Relaxed structures from a DFT study of these cases:
- a 2-atom Au cluster on α-cristobalite SiO2(101) with 4.9 F per nm²
- a single Au adatom on α-cristobalite SiO2(101) with 4.9 F per nm²
- a 3-atom Au cluster on α-cristobalite SiO2(101) with 4.9 F per nm²
- a 4-atom Au cluster on α-cristobalite SiO2(101) with 4.9 F per nm²
- a 5-atom Au cluster on α-cristobalite SiO2(101) with 4.9 F per nm²
- a 6-atom Au cluster on α-cristobalite SiO2(101) with 4.9 F per nm²

They can include metastable forms and reference structures, such as a clean host or a free molecule. Learned potentials proposed many of the starting structures, and made any amorphous part.

A slab (Au3F8H8O56Si32, net moment 1 μB), relaxed in r2SCAN+rVV10 with the first 40 atoms held:
107
Lattice="12.8567 0 0 -2.0524 12.6918 0 0 0 26.7" pbc="T T F"
H 7.08 2.814 2
H 3.353 5.987 2
H -0.375 9.16 2
H 8.755 12.333 2
H 1.73 0.184 2.474
H 10.859 3.357 2.474
H 7.132 6.53 2.474
H 3.405 9.703 2.474
O 5.86 1.102 3.332
O 2.133 4.275 3.332
O 11.262 7.448 3.332
O 7.535 10.621 3.332
Si 6.589 2.542 3.355
Si 2.862 5.715 3.355
Si -0.866 8.888 3.355
Si 8.264 12.061 3.355
Si 2.254 0.294 3.843
O 9.267 0.518 3.774
Si 11.383 3.467 3.843
O 5.539 3.691 3.774
Si 7.656 6.64 3.843
O 1.812 6.864 3.774
Si 3.929 9.813 3.843
O 10.941 10.037 3.774
O 0 2.816 3.898
O 9.129 5.989 3.898
O 5.402 9.162 3.898
O 1.675 12.335 3.898
Si 5.232 0.017 4.345
O 2.383 1.84 4.29
Si 1.505 3.19 4.345
O 11.512 5.013 4.29
Si 10.634 6.363 4.345
O 7.785 8.186 4.29
Si 6.907 9.536 4.345
O 4.058 11.359 4.29
O 7.806 2.578 4.414
O 4.078 5.75 4.414
O 0.351 8.923 4.414
O 9.48 12.096 4.414
Si 9.103 1.719 4.845
Si 5.376 4.892 4.846
Si 1.649 8.065 4.845
Si 10.779 11.235 4.847
O 10.408 2.673 4.867
O 6.68 5.846 4.866
O 2.954 9.019 4.866
O -0.776 12.195 4.865
O 5.26 0.646 5.834
O 1.536 3.832 5.83
O 10.652 6.999 5.83
O 6.94 10.168 5.832
O 8.902 1.126 6.332
O 5.176 4.297 6.332
O 1.447 7.473 6.332
O 10.594 10.625 6.327
Si 4.708 0.365 7.324
O 0.222 2.127 7.294
Si 0.981 3.553 7.317
O 9.366 5.294 7.331
Si 10.103 6.732 7.322
O 5.661 8.456 7.326
Si 6.392 9.897 7.326
O 1.92 11.619 7.319
O 3.66 1.522 7.733
O -0.069 4.7 7.745
O 9.068 7.888 7.75
O 5.342 11.052 7.732
Si 9.507 1.283 7.823
Si 5.785 4.447 7.823
Si 2.075 7.624 7.816
Si -1.655 10.793 7.82
O 10.979 0.621 7.897
O 7.257 3.787 7.892
O 3.546 6.965 7.866
O -0.186 10.138 7.913
O 9.661 2.838 8.234
O 5.937 6 8.24
O 2.214 9.173 8.243
O -1.507 12.368 8.168
Si 12.495 0.992 8.269
Si 8.762 4.169 8.313
Si 5.048 7.338 8.308
Si 1.323 10.51 8.328
O 5.923 0.413 8.384
O 2.191 3.575 8.382
O 11.339 6.772 8.36
O 7.604 9.948 8.387
O 8.525 0.512 8.837
Si 3.498 2.728 8.795
O 4.798 3.673 8.832
Si -0.219 5.927 8.781
O 1.108 6.826 8.826
Si 8.907 9.099 8.812
O 10.203 10.045 8.83
Si 5.174 12.255 8.798
F 12.568 1.559 9.751
F 8.801 4.726 9.783
F 5.068 7.897 9.776
F 1.398 11.089 9.784
F 3.28 2.144 10.232
F -0.454 5.344 10.232
F 8.688 8.513 10.246
F 4.967 11.665 10.233
Au -1.584 12.261 11.337
Au -0.874 7.689 11.441
Au -0.949 10.04 12.295

A slab (Au3F8H8O56Si32, net moment 1 μB), relaxed in r2SCAN+rVV10 with the first 40 atoms held:
107
Lattice="12.8567 0 0 -2.0524 12.6918 0 0 0 26.7" pbc="T T F"
H 7.08 2.814 2
H 3.353 5.987 2
H -0.375 9.16 2
H 8.755 12.333 2
H 1.73 0.184 2.474
H 10.859 3.357 2.474
H 7.132 6.53 2.474
H 3.405 9.703 2.474
O 5.86 1.102 3.332
O 2.133 4.275 3.332
O 11.262 7.448 3.332
O 7.535 10.621 3.332
Si 6.589 2.542 3.355
Si 2.862 5.715 3.355
Si -0.866 8.888 3.355
Si 8.264 12.061 3.355
Si 2.254 0.294 3.843
O 9.267 0.518 3.774
Si 11.383 3.467 3.843
O 5.539 3.691 3.774
Si 7.656 6.64 3.843
O 1.812 6.864 3.774
Si 3.929 9.813 3.843
O 10.941 10.037 3.774
O 0 2.816 3.898
O 9.129 5.989 3.898
O 5.402 9.162 3.898
O 1.675 12.335 3.898
Si 5.232 0.017 4.345
O 2.383 1.84 4.29
Si 1.505 3.19 4.345
O 11.512 5.013 4.29
Si 10.634 6.363 4.345
O 7.785 8.186 4.29
Si 6.907 9.536 4.345
O 4.058 11.359 4.29
O 7.806 2.578 4.414
O 4.078 5.75 4.414
O 0.351 8.923 4.414
O 9.48 12.096 4.414
Si 9.103 1.719 4.845
Si 5.381 4.893 4.846
Si 1.649 8.065 4.845
Si 10.778 11.238 4.845
O 10.409 2.671 4.865
O 6.68 5.851 4.863
O 2.953 9.02 4.866
O -0.774 12.192 4.865
O 5.261 0.64 5.836
O 1.532 3.806 5.842
O 10.662 6.996 5.831
O 6.926 10.164 5.835
O 8.888 1.129 6.329
O 5.211 4.3 6.334
O 1.441 7.473 6.33
O 10.57 10.643 6.328
Si 4.68 0.353 7.311
O 0.173 2.094 7.276
Si 0.928 3.522 7.311
O 9.324 5.267 7.253
Si 10.072 6.702 7.304
O 5.581 8.467 7.297
Si 6.346 9.89 7.316
O 1.876 11.615 7.292
O 3.631 1.517 7.707
O -0.103 4.692 7.71
O 9.03 7.862 7.714
O 5.31 11.057 7.722
Si 9.477 1.278 7.828
Si 5.772 4.477 7.844
Si 2.023 7.621 7.831
Si -1.703 10.793 7.828
O 10.941 0.602 7.912
O 3.491 6.961 7.921
O -0.233 10.136 7.918
O 7.235 3.815 7.989
O 9.635 2.832 8.237
O 5.905 6.035 8.237
O -1.562 12.348 8.244
Si 12.45 0.989 8.3
Si 8.767 4.183 8.316
Si 5.001 7.359 8.315
O 2.165 9.175 8.251
Si 1.28 10.514 8.308
O 5.868 0.384 8.401
O 2.107 3.517 8.415
O 11.268 6.722 8.388
O 7.55 9.902 8.39
O 8.485 0.504 8.827
Si 3.459 2.724 8.758
O 4.714 3.714 8.787
Si -0.271 5.888 8.786
O 1.02 6.845 8.821
Si 8.863 9.059 8.787
O 10.157 10.015 8.822
Si 5.139 12.246 8.805
F 8.96 4.829 9.736
F 12.514 1.588 9.753
F 5.054 7.953 9.768
F 1.344 11.115 9.761
F 3.323 2.103 10.213
F -0.459 5.283 10.218
F 8.673 8.46 10.221
F 4.939 11.631 10.231
Au 5.688 2.032 11.232
Au 8.157 2.367 11.69
Au 6.47 4.516 11.664

A slab (Au3F8H8O56Si32, net moment 1 μB), relaxed in r2SCAN+rVV10 with the first 40 atoms held:
107
Lattice="12.8567 0 0 -2.0524 12.6918 0 0 0 26.7" pbc="T T F"
H 7.08 2.814 2
H 3.353 5.987 2
H -0.375 9.16 2
H 8.755 12.333 2
H 1.73 0.184 2.474
H 10.859 3.357 2.474
H 7.132 6.53 2.474
H 3.405 9.703 2.474
O 5.86 1.102 3.332
O 2.133 4.275 3.332
O 11.262 7.448 3.332
O 7.535 10.621 3.332
Si 6.589 2.542 3.355
Si 2.862 5.715 3.355
Si -0.866 8.888 3.355
Si 8.264 12.061 3.355
Si 2.254 0.294 3.843
O 9.267 0.518 3.774
Si 11.383 3.467 3.843
O 5.539 3.691 3.774
Si 7.656 6.64 3.843
O 1.812 6.864 3.774
Si 3.929 9.813 3.843
O 10.941 10.037 3.774
O 0 2.816 3.898
O 9.129 5.989 3.898
O 5.402 9.162 3.898
O 1.675 12.335 3.898
Si 5.232 0.017 4.345
O 2.383 1.84 4.29
Si 1.505 3.19 4.345
O 11.512 5.013 4.29
Si 10.634 6.363 4.345
O 7.785 8.186 4.29
Si 6.907 9.536 4.345
O 4.058 11.359 4.29
O 7.806 2.578 4.414
O 4.078 5.75 4.414
O 0.351 8.923 4.414
O 9.48 12.096 4.414
Si 9.103 1.718 4.845
Si 1.646 8.064 4.846
Si 10.778 11.237 4.846
O 10.407 2.674 4.867
Si 5.379 4.891 4.85
O 6.681 5.849 4.865
O 2.953 9.016 4.868
O -0.774 12.192 4.867
O 5.257 0.645 5.834
O 1.533 3.822 5.832
O 10.666 7.008 5.825
O 6.949 10.181 5.827
O 8.898 1.117 6.327
O 5.207 4.296 6.338
O 1.422 7.48 6.338
O 10.576 10.641 6.332
Si 4.715 0.362 7.329
O 0.243 2.095 7.308
Si 0.992 3.525 7.321
O 9.431 5.276 7.329
Si 10.138 6.729 7.32
O 5.686 8.442 7.286
Si 6.402 9.888 7.316
O 1.938 11.607 7.323
O -0.057 4.681 7.743
O 5.346 11.031 7.74
Si 9.524 1.254 7.811
O 3.657 1.499 7.756
Si 5.807 4.449 7.839
O 3.556 6.991 7.806
Si 2.08 7.627 7.806
O 9.079 7.862 7.753
Si -1.662 10.79 7.819
O 10.993 0.59 7.865
O 7.296 3.819 7.915
O -0.191 10.129 7.876
O 9.685 2.809 8.223
O 5.932 6.007 8.239
O -1.512 12.343 8.238
Si 12.494 0.979 8.299
Si 8.816 4.155 8.305
O 11.383 6.795 8.35
Si 5.054 7.349 8.29
O 2.194 9.165 8.268
Si 1.31 10.509 8.316
O 5.941 0.406 8.377
O 2.209 3.564 8.373
O 7.618 9.933 8.377
O 8.546 0.487 8.831
Si 3.511 2.719 8.812
O 4.83 3.631 8.812
Si -0.218 5.894 8.787
O 1.132 6.8 8.846
Si 8.913 9.079 8.805
O 10.221 10.013 8.838
Si 5.185 12.242 8.798
F 5.077 7.972 9.73
F 12.512 1.553 9.761
F 8.938 4.714 9.782
F 1.328 11.082 9.778
F 3.292 2.137 10.247
F -0.469 5.342 10.231
F 8.697 8.495 10.242
F 4.972 11.662 10.236
Au 2.616 5.924 10.649
Au 6.826 4.887 11.344
Au 4.447 5.068 12.115

A slab (Au3F8H8O56Si32, net moment 1 μB), relaxed in r2SCAN+rVV10 with the first 40 atoms held:
107
Lattice="12.8567 0 0 -2.0524 12.6918 0 0 0 26.7" pbc="T T F"
H 7.08 2.814 2
H 3.353 5.987 2
H -0.375 9.16 2
H 8.755 12.333 2
H 1.73 0.184 2.474
H 10.859 3.357 2.474
H 7.132 6.53 2.474
H 3.405 9.703 2.474
O 5.86 1.102 3.332
O 2.133 4.275 3.332
O 11.262 7.448 3.332
O 7.535 10.621 3.332
Si 6.589 2.542 3.355
Si 2.862 5.715 3.355
Si -0.866 8.888 3.355
Si 8.264 12.061 3.355
Si 2.254 0.294 3.843
O 9.267 0.518 3.774
Si 11.383 3.467 3.843
O 5.539 3.691 3.774
Si 7.656 6.64 3.843
O 1.812 6.864 3.774
Si 3.929 9.813 3.843
O 10.941 10.037 3.774
O 0 2.816 3.898
O 9.129 5.989 3.898
O 5.402 9.162 3.898
O 1.675 12.335 3.898
Si 5.232 0.017 4.345
O 2.383 1.84 4.29
Si 1.505 3.19 4.345
O 11.512 5.013 4.29
Si 10.634 6.363 4.345
O 7.785 8.186 4.29
Si 6.907 9.536 4.345
O 4.058 11.359 4.29
O 7.806 2.578 4.414
O 4.078 5.75 4.414
O 0.351 8.923 4.414
O 9.48 12.096 4.414
Si 5.372 4.892 4.844
Si 1.648 8.064 4.846
Si 10.778 11.237 4.844
Si 9.106 1.718 4.851
O 10.409 2.675 4.864
O 6.68 5.842 4.869
O 2.953 9.018 4.866
O -0.775 12.192 4.866
O 5.262 0.646 5.833
O 1.542 3.832 5.827
O 10.684 7.01 5.826
O 6.931 10.159 5.837
O 8.932 1.13 6.341
O 5.133 4.309 6.333
O 1.445 7.468 6.332
O 10.572 10.633 6.324
O 9.443 5.228 7.241
Si 4.731 0.324 7.321
O 0.325 2.063 7.301
Si 1.02 3.52 7.318
Si 10.14 6.683 7.309
O 5.678 8.405 7.309
Si 6.399 9.854 7.331
O 1.946 11.576 7.291
Si 9.535 1.269 7.841
O 3.668 1.459 7.761
O 7.286 3.815 7.756
Si 5.805 4.437 7.796
O -0.048 4.638 7.771
Si 2.063 7.598 7.821
O 9.073 7.806 7.754
O -0.183 10.102 7.849
Si -1.658 10.757 7.81
O 5.34 10.982 7.778
O 11.026 0.651 7.913
O 3.537 6.944 7.866
O -1.509 12.305 8.24
Si 12.549 0.972 8.306
O 9.639 2.821 8.274
O 2.264 3.582 8.35
Si 8.775 4.171 8.263
O 5.91 5.967 8.282
Si 5.038 7.319 8.31
O 2.205 9.144 8.263
Si 1.316 10.482 8.293
O 5.952 0.365 8.367
O 11.351 6.716 8.376
O 7.628 9.886 8.374
O 8.577 0.428 8.816
Si 3.521 2.685 8.792
O 4.875 3.584 8.831
Si -0.211 5.866 8.807
O 1.097 6.799 8.83
Si 8.922 9.029 8.8
O 10.233 9.961 8.819
Si 5.2 12.215 8.819
F 8.764 4.865 9.673
F 1.327 11.081 9.746
F -0.185 1.556 9.764
F 5.054 7.909 9.765
F 3.288 2.155 10.246
F 8.712 8.464 10.244
F -0.42 5.295 10.255
F 4.98 11.654 10.262
Au 6.425 2.719 10.604
Au 10.742 2.937 11.599
Au 8.408 2.073 11.979

A slab (Au3F8H8O56Si32, net moment 1 μB), relaxed in PBEsol with the first 40 atoms held:
107
Lattice="12.8567 0 0 -2.0524 12.6918 0 0 0 26.7" pbc="T T F"
H 7.08 2.814 2
H 3.353 5.987 2
H -0.375 9.16 2
H 8.755 12.333 2
H 1.73 0.184 2.474
H 10.859 3.357 2.474
H 7.132 6.53 2.474
H 3.405 9.703 2.474
O 5.86 1.102 3.332
O 2.133 4.275 3.332
O 11.262 7.448 3.332
O 7.535 10.621 3.332
Si 6.589 2.542 3.355
Si 2.862 5.715 3.355
Si -0.866 8.888 3.355
Si 8.264 12.061 3.355
Si 2.254 0.294 3.843
O 9.267 0.518 3.774
Si 11.383 3.467 3.843
O 5.539 3.691 3.774
Si 7.656 6.64 3.843
O 1.812 6.864 3.774
Si 3.929 9.813 3.843
O 10.941 10.037 3.774
O 0 2.816 3.898
O 9.129 5.989 3.898
O 5.402 9.162 3.898
O 1.675 12.335 3.898
Si 5.232 0.017 4.345
O 2.383 1.84 4.29
Si 1.505 3.19 4.345
O 11.512 5.013 4.29
Si 10.634 6.363 4.345
O 7.785 8.186 4.29
Si 6.907 9.536 4.345
O 4.058 11.359 4.29
O 7.806 2.578 4.414
O 4.078 5.75 4.414
O 0.351 8.923 4.414
O 9.48 12.096 4.414
Si 9.107 1.718 4.858
O 10.414 2.676 4.883
Si 5.38 4.891 4.858
O 6.687 5.848 4.882
Si 1.652 8.064 4.857
O 2.96 9.021 4.882
Si 10.782 11.235 4.859
O -0.77 12.197 4.881
O 5.263 0.645 5.843
O 1.524 3.813 5.848
O 10.658 6.989 5.844
O 6.937 10.162 5.843
O 10.592 10.634 6.35
O 8.912 1.129 6.356
O 5.178 4.303 6.354
O 1.449 7.476 6.354
Si 4.71 0.377 7.343
Si 10.11 6.737 7.347
Si 6.392 9.905 7.348
O 1.91 11.633 7.35
O 0.212 2.138 7.386
Si 0.983 3.562 7.355
O 9.369 5.297 7.38
O 5.651 8.465 7.37
O 3.661 1.545 7.747
O 5.339 11.069 7.746
O -0.061 4.729 7.772
Si 2.079 7.639 7.845
O 9.064 7.901 7.754
Si -1.653 10.797 7.849
Si 9.512 1.288 7.859
O 7.262 3.78 7.924
Si 5.793 4.459 7.851
O 3.545 6.954 7.906
O -0.184 10.124 7.938
O 10.98 0.605 7.951
O -1.489 12.368 8.228
O 9.68 2.844 8.28
O 5.957 6.013 8.28
O 2.239 9.191 8.271
O 5.922 0.435 8.415
Si 12.493 0.986 8.356
O 2.203 3.608 8.417
Si 8.765 4.172 8.368
O 11.339 6.802 8.402
Si 5.046 7.343 8.362
O 7.607 9.97 8.414
Si 1.324 10.518 8.366
Si 3.507 2.742 8.829
Si -0.216 5.95 8.825
Si 8.905 9.102 8.836
Si 5.172 12.263 8.831
O 8.525 0.527 8.884
O 4.81 3.691 8.879
O 1.108 6.864 8.881
O 10.209 10.048 8.873
F 5.06 7.888 9.842
F 1.387 11.087 9.835
F 12.55 1.509 9.861
F 8.792 4.714 9.851
F 3.288 2.152 10.272
F -0.444 5.354 10.284
F 8.676 8.505 10.273
F 4.959 11.667 10.271
Au -1.693 12.154 11.541
Au -0.801 7.608 11.668
Au -1.027 9.949 12.518

A slab (Au3F8H8O56Si32, net moment 1 μB), relaxed in rev-vdW-DF2 with the first 40 atoms held:
107
Lattice="12.8567 0 0 -2.0524 12.6918 0 0 0 26.7" pbc="T T F"
H 7.08 2.814 2
H 3.353 5.987 2
H -0.375 9.16 2
H 8.755 12.333 2
H 1.73 0.184 2.474
H 10.859 3.357 2.474
H 7.132 6.53 2.474
H 3.405 9.703 2.474
O 5.86 1.102 3.332
O 2.133 4.275 3.332
O 11.262 7.448 3.332
O 7.535 10.621 3.332
Si 6.589 2.542 3.355
Si 2.862 5.715 3.355
Si -0.866 8.888 3.355
Si 8.264 12.061 3.355
Si 2.254 0.294 3.843
O 9.267 0.518 3.774
Si 11.383 3.467 3.843
O 5.539 3.691 3.774
Si 7.656 6.64 3.843
O 1.812 6.864 3.774
Si 3.929 9.813 3.843
O 10.941 10.037 3.774
O 0 2.816 3.898
O 9.129 5.989 3.898
O 5.402 9.162 3.898
O 1.675 12.335 3.898
Si 5.232 0.017 4.345
O 2.383 1.84 4.29
Si 1.505 3.19 4.345
O 11.512 5.013 4.29
Si 10.634 6.363 4.345
O 7.785 8.186 4.29
Si 6.907 9.536 4.345
O 4.058 11.359 4.29
O 7.806 2.578 4.414
O 4.078 5.75 4.414
O 0.351 8.923 4.414
O 9.48 12.096 4.414
Si 9.105 1.715 4.864
O 10.416 2.675 4.892
Si 5.378 4.888 4.865
O 6.688 5.848 4.892
Si 1.65 8.061 4.864
O 2.962 9.02 4.892
Si 10.78 11.232 4.866
O -0.768 12.196 4.891
O 5.261 0.653 5.845
O 1.539 3.832 5.843
O 10.656 7 5.844
O 6.938 10.173 5.844
O 8.892 1.113 6.357
O 5.166 4.285 6.357
O 1.437 7.46 6.357
O 10.58 10.622 6.356
Si 4.69 0.37 7.338
O 0.209 2.112 7.314
Si 0.963 3.552 7.333
O 9.354 5.281 7.347
Si 10.09 6.731 7.341
O 5.642 8.447 7.34
Si 6.372 9.899 7.341
O 1.903 11.612 7.327
O 3.624 1.528 7.743
O -0.101 4.708 7.743
O 5.306 11.057 7.741
O 9.034 7.89 7.754
O 10.975 0.577 7.932
Si 9.504 1.265 7.859
O 7.255 3.749 7.929
Si 5.783 4.434 7.858
O 3.539 6.924 7.907
Si 2.068 7.609 7.852
O -0.193 10.099 7.945
Si -1.662 10.781 7.86
O -1.491 12.355 8.239
Si 12.491 0.982 8.32
O 9.684 2.826 8.276
O 5.958 5.993 8.28
Si 5.045 7.327 8.348
O 2.236 9.166 8.28
O 5.896 0.428 8.425
O 2.163 3.592 8.425
Si 8.765 4.157 8.354
O 11.313 6.786 8.412
O 7.579 9.963 8.424
Si 1.322 10.5 8.357
Si 3.473 2.726 8.832
Si -0.244 5.917 8.819
Si 8.881 9.091 8.844
Si 5.148 12.25 8.835
O 8.511 0.507 8.887
O 4.786 3.67 8.881
O 1.087 6.828 8.88
O 10.192 10.035 8.884
F 12.546 1.576 9.802
F 8.803 4.726 9.833
F 5.065 7.899 9.825
F 1.39 11.093 9.823
F 3.253 2.122 10.276
F -0.472 5.296 10.268
F 8.653 8.484 10.282
F 4.935 11.64 10.276
Au -1.647 12.252 11.652
Au -0.838 7.639 11.767
Au -0.956 10.018 12.623

A slab (Au3F8H8O56Si32, net moment 1 μB), relaxed in PBEsol with the first 40 atoms held:
107
Lattice="12.8567 0 0 -2.0524 12.6918 0 0 0 26.7" pbc="T T F"
H 7.08 2.814 2
H 3.353 5.987 2
H -0.375 9.16 2
H 8.755 12.333 2
H 1.73 0.184 2.474
H 10.859 3.357 2.474
H 7.132 6.53 2.474
H 3.405 9.703 2.474
O 5.86 1.102 3.332
O 2.133 4.275 3.332
O 11.262 7.448 3.332
O 7.535 10.621 3.332
Si 6.589 2.542 3.355
Si 2.862 5.715 3.355
Si -0.866 8.888 3.355
Si 8.264 12.061 3.355
Si 2.254 0.294 3.843
O 9.267 0.518 3.774
Si 11.383 3.467 3.843
O 5.539 3.691 3.774
Si 7.656 6.64 3.843
O 1.812 6.864 3.774
Si 3.929 9.813 3.843
O 10.941 10.037 3.774
O 0 2.816 3.898
O 9.129 5.989 3.898
O 5.402 9.162 3.898
O 1.675 12.335 3.898
Si 5.232 0.017 4.345
O 2.383 1.84 4.29
Si 1.505 3.19 4.345
O 11.512 5.013 4.29
Si 10.634 6.363 4.345
O 7.785 8.186 4.29
Si 6.907 9.536 4.345
O 4.058 11.359 4.29
O 7.806 2.578 4.414
O 4.078 5.75 4.414
O 0.351 8.923 4.414
O 9.48 12.096 4.414
Si 9.106 1.718 4.857
O 10.413 2.676 4.883
Si 5.381 4.89 4.862
O 6.687 5.849 4.88
Si 1.649 8.063 4.86
O 2.959 9.017 4.885
Si 10.781 11.237 4.859
O -0.768 12.194 4.882
O 5.26 0.637 5.846
O 1.539 3.816 5.843
O 10.659 6.991 5.842
O 6.953 10.181 5.836
O 8.9 1.125 6.351
O 5.199 4.308 6.362
O 1.421 7.488 6.366
O 10.578 10.649 6.355
Si 4.72 0.364 7.349
O 0.233 2.102 7.344
Si 0.997 3.529 7.342
O 5.7 8.433 7.307
Si 6.408 9.889 7.334
O 9.433 5.283 7.416
Si 10.147 6.735 7.355
O 1.935 11.608 7.36
Si 9.521 1.261 7.847
O 3.659 1.512 7.766
O -0.052 4.697 7.754
O 3.567 6.987 7.829
Si 2.09 7.636 7.839
O 9.09 7.881 7.779
O 5.34 11.031 7.756
O 10.992 0.584 7.907
O 7.289 3.805 7.939
Si 5.804 4.455 7.869
O -0.192 10.123 7.915
Si -1.66 10.804 7.85
O 9.689 2.813 8.285
O 5.948 6.01 8.3
Si 5.062 7.356 8.335
O 2.205 9.171 8.322
O -1.495 12.357 8.281
O 5.942 0.417 8.409
Si 12.492 0.987 8.351
O 2.208 3.577 8.41
Si 8.799 4.154 8.379
O 11.406 6.828 8.376
O 7.621 9.953 8.406
Si 1.308 10.515 8.369
Si 3.513 2.72 8.844
Si -0.211 5.897 8.822
Si 8.917 9.094 8.842
Si 5.184 12.237 8.83
O 8.547 0.487 8.875
O 4.83 3.646 8.863
O 1.151 6.802 8.901
O 10.224 10.039 8.888
F 12.51 1.556 9.823
F 5.082 8 9.774
F 1.321 11.086 9.84
F 8.866 4.681 9.877
F 3.291 2.124 10.281
F -0.484 5.335 10.266
F 8.698 8.513 10.288
F 4.967 11.653 10.274
Au 2.577 6.054 10.702
Au 6.733 4.899 11.629
Au 4.344 5.29 12.287

A slab (Au3F8H8O56Si32, net moment 1 μB), relaxed in rev-vdW-DF2 with the first 40 atoms held:
107
Lattice="12.8567 0 0 -2.0524 12.6918 0 0 0 26.7" pbc="T T F"
H 7.08 2.814 2
H 3.353 5.987 2
H -0.375 9.16 2
H 8.755 12.333 2
H 1.73 0.184 2.474
H 10.859 3.357 2.474
H 7.132 6.53 2.474
H 3.405 9.703 2.474
O 5.86 1.102 3.332
O 2.133 4.275 3.332
O 11.262 7.448 3.332
O 7.535 10.621 3.332
Si 6.589 2.542 3.355
Si 2.862 5.715 3.355
Si -0.866 8.888 3.355
Si 8.264 12.061 3.355
Si 2.254 0.294 3.843
O 9.267 0.518 3.774
Si 11.383 3.467 3.843
O 5.539 3.691 3.774
Si 7.656 6.64 3.843
O 1.812 6.864 3.774
Si 3.929 9.813 3.843
O 10.941 10.037 3.774
O 0 2.816 3.898
O 9.129 5.989 3.898
O 5.402 9.162 3.898
O 1.675 12.335 3.898
Si 5.232 0.017 4.345
O 2.383 1.84 4.29
Si 1.505 3.19 4.345
O 11.512 5.013 4.29
Si 10.634 6.363 4.345
O 7.785 8.186 4.29
Si 6.907 9.536 4.345
O 4.058 11.359 4.29
O 7.806 2.578 4.414
O 4.078 5.75 4.414
O 0.351 8.923 4.414
O 9.48 12.096 4.414
Si 9.104 1.714 4.863
O 10.415 2.675 4.893
Si 5.38 4.887 4.868
O 6.689 5.849 4.891
Si 1.648 8.06 4.866
O 2.961 9.017 4.895
Si 10.779 11.233 4.865
O -0.767 12.193 4.892
O 5.258 0.65 5.846
O 1.537 3.827 5.844
O 10.661 7.013 5.837
O 6.946 10.186 5.838
O 8.889 1.105 6.352
O 5.192 4.288 6.364
O 1.418 7.467 6.366
O 10.566 10.629 6.357
Si 4.701 0.366 7.344
O 0.232 2.086 7.321
Si 0.977 3.53 7.337
O 9.406 5.267 7.34
Si 10.113 6.731 7.335
O 5.669 8.43 7.294
Si 6.383 9.89 7.332
O 1.926 11.599 7.338
O -0.092 4.687 7.746
Si 9.52 1.242 7.847
O 3.628 1.51 7.758
Si 2.075 7.608 7.849
O 9.04 7.867 7.762
O 5.309 11.034 7.75
O 10.991 0.557 7.903
O 7.285 3.775 7.949
Si 5.8 4.436 7.873
O 3.552 6.945 7.861
O -0.193 10.093 7.913
Si -1.665 10.776 7.855
Si 12.497 0.971 8.338
O 9.704 2.804 8.262
Si 8.808 4.146 8.344
O 5.957 5.999 8.292
Si 5.057 7.339 8.329
O 2.218 9.155 8.309
O -1.491 12.335 8.28
O 5.917 0.425 8.418
O 2.184 3.584 8.417
O 11.352 6.809 8.387
O 7.59 9.948 8.417
Si 1.313 10.498 8.355
Si 3.488 2.717 8.846
Si -0.248 5.889 8.821
Si 8.886 9.075 8.843
Si 5.16 12.237 8.836
O 8.534 0.482 8.88
O 4.813 3.639 8.871
O 1.11 6.797 8.9
O 10.206 10.009 8.886
F 12.515 1.56 9.809
F 8.917 4.719 9.828
F 5.085 7.984 9.774
F 1.33 11.085 9.826
F 3.265 2.109 10.284
F -0.514 5.307 10.265
F 8.666 8.476 10.287
F 4.942 11.637 10.28
Au 2.562 5.99 10.897
Au 6.813 4.893 11.691
Au 4.401 5.178 12.428
